Relaxed structures: I-42m Cu2ZnSiTe4(001) on P4/nmm NdOBr(001)

1 cell of Cu2ZnSiTe4(001) on 2 of NdOBr(001), with [100] along [110]; the film is strained by −3.9% and −3.9% in the plane and +4.6% along its normal. The learned potential PET-MAD placed the film on the substrate, for up to three pairs of terminations. DFT then relaxed up to 6 Å on each side of the interface, with the rest of the substrate held and the rest of the film rigid, and the same atoms of each slab alone.

The interface (12 Br, 8 Cu, 12 Nd, 12 O, 4 Si, 16 Te and 4 Zn atoms), relaxed in r2SCAN+rVV10:
68
Lattice="4.0469 4.0469 0 -4.0469 4.0469 0 0 0 60.48" pbc="T T F"
Br -2.025 4.049 7.431
Br 2.022 4.049 7.431
Nd 0.001 2.024 9.059
Nd 0.001 6.071 9.059
O -2.019 2.025 10.295
O -4.043 4.048 10.297
O 0.004 4.048 10.297
O -2.019 6.071 10.295
Nd -2.022 4.049 11.537
Nd 2.025 4.049 11.537
Br 0 2.023 13.071
Br 0 6.07 13.071
Br -2.023 4.047 15.183
Br 2.023 4.047 15.183
Nd 0 2.023 16.697
Nd 0 6.07 16.697
O 0 0 17.877
O -2.023 2.023 17.877
O 2.023 2.023 17.877
O 0 4.047 17.877
Nd -2.023 4.047 19.057
Nd 2.023 4.047 19.057
Br 0 2.023 20.572
Br 0 6.07 20.572
Br -2.023 4.047 22.683
Br 2.023 4.047 22.683
Nd -0.002 2.024 24.21
Nd 0.004 6.068 24.212
O -2.021 2.023 25.402
O -4.046 4.047 25.382
O 0.001 4.046 25.396
O -2.023 6.07 25.382
Nd 2.027 4.04 26.573
Nd -2.025 4.053 26.573
Br 0.032 1.986 28.128
Br -0.025 6.105 28.126
Cu 1.963 2.007 30.043
Te -1.951 3.795 30.919
Te 1.955 4.272 30.918
Si 0.002 4.047 32.516
Zn 0.002 8.088 32.486
Te 0.01 2.065 34.09
Te -0.011 6.023 34.094
Cu -2.025 6.065 35.589
Cu 2.023 6.069 35.589
Te -2.07 4.042 37.101
Te 2.082 4.045 37.096
Si -4.042 4.042 38.687
Zn 0.007 4.04 38.688
Te 0.001 1.966 40.276
Te -0.002 6.116 40.273
Cu -2.023 6.069 41.786
Cu 2.022 6.065 41.786
Te -1.965 4.045 43.293
Te 1.977 4.042 43.297
Zn -4.04 4.04 44.885
Si 0.005 4.042 44.884
Te -0.002 2.069 46.47
Te 0.001 6.012 46.472
Cu -2.025 6.065 47.983
Cu 2.023 6.069 47.982
Te -2.046 4.025 49.495
Te 2.054 4.063 49.492
Si 0.002 8.086 51.055
Zn 0.005 4.039 51.161
Te 0.32 1.9 52.691
Te -0.322 6.177 52.692
Cu 2.021 6.064 52.927

The strained slab of I-42m Cu2ZnSiTe4(001) alone (8 Cu, 4 Si, 16 Te and 4 Zn atoms), relaxed in r2SCAN+rVV10:
32
Lattice="4.0469 4.0469 0 -4.0469 4.0469 0 0 0 35.84" pbc="T T F"
Cu 2.009 2.009 6.779
Te -1.901 3.715 7.015
Te 1.921 4.352 7.012
Zn -4.038 4.038 8.561
Si 0.011 4.04 8.665
Te 0.027 2.043 10.222
Te -0.01 6.034 10.223
Cu -2.014 2.014 11.723
Cu -2.016 6.056 11.724
Te -2.06 4.034 13.235
Te 2.091 4.036 13.231
Si -4.033 4.033 14.821
Zn 0.017 4.031 14.822
Te 0.01 1.957 16.41
Te 0.007 6.107 16.408
Cu -2.014 6.061 17.92
Cu 2.031 6.056 17.92
Te -1.956 4.036 19.428
Te 1.986 4.034 19.432
Zn -4.03 4.031 21.019
Si 0.014 4.033 21.018
Te 0.008 2.06 22.605
Te 0.01 6.004 22.607
Cu -2.014 2.014 24.117
Cu -2.016 6.056 24.117
Te -2.037 4.016 25.63
Te 2.064 4.054 25.627
Si 0.012 8.078 27.189
Zn 0.014 4.031 27.295
Te 0.33 1.891 28.826
Te -0.313 6.168 28.826
Cu 2.031 6.056 29.061
